Relaxed structures: Pnnm CuSe2(010) on Fm-3m Cu(100)

2 cells of CuSe2(010) on 6 of Cu(100), with [100] along [011]; the film is strained by +1.3% and +0.8% in the plane and −1.1% along its normal. The learned potential PET-MAD placed the film on the substrate, for up to three pairs of terminations. DFT then relaxed up to 6 Å on each side of the interface, with the rest of the substrate held and the rest of the film rigid, and the same atoms of each slab alone.

The interface (50 Cu and 16 Se atoms), relaxed in r2SCAN+rVV10:
66
Lattice="5.0479 0 0 0 7.5718 0 0 0 38.4" pbc="T T F"
Cu 0 2.523 7.657
Cu 2.524 2.523 7.657
Cu 0 5.047 7.657
Cu 2.524 5.047 7.657
Cu 0 7.57 7.657
Cu 2.524 7.57 7.657
Cu 1.261 1.261 9.375
Cu 3.785 1.261 9.375
Cu 1.261 3.784 9.375
Cu 3.785 3.784 9.375
Cu 1.261 6.308 9.375
Cu 3.785 6.308 9.375
Cu 0.001 0.001 11.152
Cu 2.525 0.001 11.152
Cu 0.001 2.525 11.152
Cu 2.525 2.525 11.152
Cu 0.001 5.049 11.152
Cu 2.525 5.049 11.152
Cu 1.262 1.262 12.906
Cu 3.786 1.262 12.906
Cu 1.262 3.786 12.906
Cu 3.786 3.786 12.906
Cu 1.262 6.31 12.906
Cu 3.786 6.31 12.906
Cu 0.001 0.001 14.678
Cu 2.526 2.524 14.687
Cu 5.043 2.524 14.681
Cu 0.001 5.048 14.678
Cu 2.525 5.051 14.693
Cu 2.525 7.569 14.693
Cu 1.253 1.255 16.45
Cu 3.79 1.252 16.474
Cu 1.253 3.793 16.45
Cu 3.79 3.796 16.474
Cu 1.25 6.31 16.463
Cu 3.81 6.31 16.476
Cu 2.563 0.025 18.194
Cu 2.533 2.524 18.199
Cu 5.006 2.524 18.207
Cu 2.563 5.023 18.194
Cu 5.018 0.04 18.295
Cu 5.018 5.008 18.294
Se 1.362 6.31 19.843
Se 1.351 2.526 20.255
Cu 4.981 0.623 21.071
Cu 4.98 4.431 21.072
Se 3.467 2.527 21.564
Se 3.571 6.314 21.572
Se 1.104 0.618 23.262
Se 1.104 4.436 23.262
Cu 2.693 2.527 23.932
Cu 2.728 6.314 23.914
Se 4.273 0.636 24.652
Se 4.272 4.421 24.652
Se 1.762 2.526 26.313
Se 1.762 6.312 26.313
Cu 0.201 0.638 27.043
Cu 0.201 4.424 27.043
Se 3.679 2.531 27.659
Se 3.679 6.317 27.659
Se 1.056 0.635 29.567
Se 1.056 4.421 29.567
Cu 2.738 2.529 29.916
Cu 2.738 6.315 29.916
Se 4.099 0.637 30.816
Se 4.099 4.423 30.816

The strained slab of Pnnm CuSe2(010) alone (8 Cu and 16 Se atoms), relaxed in r2SCAN+rVV10:
24
Lattice="5.0479 0 0 0 7.5718 0 0 0 24" pbc="T T F"
Se 1.612 2.532 6.633
Se 1.612 6.318 6.633
Cu 0.24 0.639 7.531
Cu 0.24 4.425 7.531
Se 3.642 2.532 7.847
Se 3.642 6.318 7.848
Se 1.209 0.637 9.801
Se 1.209 4.423 9.801
Cu 2.773 2.53 10.45
Cu 2.773 6.316 10.449
Se 4.331 0.637 11.128
Se 4.331 4.423 11.128
Se 1.8 2.527 12.844
Se 1.8 6.312 12.844
Cu 0.238 0.638 13.574
Cu 0.238 4.424 13.574
Se 3.716 2.531 14.19
Se 3.716 6.317 14.19
Se 1.094 0.636 16.097
Se 1.094 4.422 16.097
Cu 2.776 2.529 16.447
Cu 2.776 6.315 16.447
Se 4.137 0.637 17.346
Se 4.137 4.423 17.346
